Relaxed crystal structures

YNiO3 (Pnma), relaxed in r2SCAN:
{"group": "Pnma", "cell": {"a": 5.501, "b": 7.385, "c": 5.168}, "sites": [["Y", "4c", 0.0731, 0.25, 0.481], ["Ni", "4a", 0, 0, 0], ["O", "4c", 0.4728, 0.25, 0.598], ["O", "8d", 0.1969, 0.5494, 0.6962]]}

YCuO3 (Pnma), relaxed in r2SCAN:
{"group": "Pnma", "cell": {"a": 6.22, "b": 6.959, "c": 5.199}, "sites": [["Y", "4c", 0.1039, 0.25, 0.4757], ["Cu", "4a", 0, 0, 0], ["O", "4c", 0.4555, 0.25, 0.6192], ["O", "8d", 0.155, 0.5495, 0.7074]]}

CaCrO3 (Pnma), relaxed in r2SCAN:
{"group": "Pnma", "cell": {"a": 5.358, "b": 7.413, "c": 5.259}, "sites": [["Ca", "4c", 0.0395, 0.25, 0.4939], ["Cr", "4a", 0, 0, 0], ["O", "4c", 0.4871, 0.25, 0.5655], ["O", "8d", 0.2059, 0.5346, 0.7157]]}

MgVO3 (Pnma), relaxed in r2SCAN:
{"group": "Pnma", "cell": {"a": 5.195, "b": 7.286, "c": 4.982}, "sites": [["Mg", "4c", 0.061, 0.25, 0.485], ["V", "4a", 0, 0, 0], ["O", "4c", 0.4474, 0.25, 0.6255], ["O", "8d", 0.1951, 0.5638, 0.683]]}

CaCoO3 (Pnma), relaxed in r2SCAN:
{"group": "Pnma", "cell": {"a": 5.263, "b": 7.475, "c": 5.335}, "sites": [["Ca", "4c", 0.0385, 0.25, 0.4964], ["Co", "4a", 0, 0, 0], ["O", "4c", 0.4841, 0.25, 0.5753], ["O", "8d", 0.2267, 0.5368, 0.6913]]}
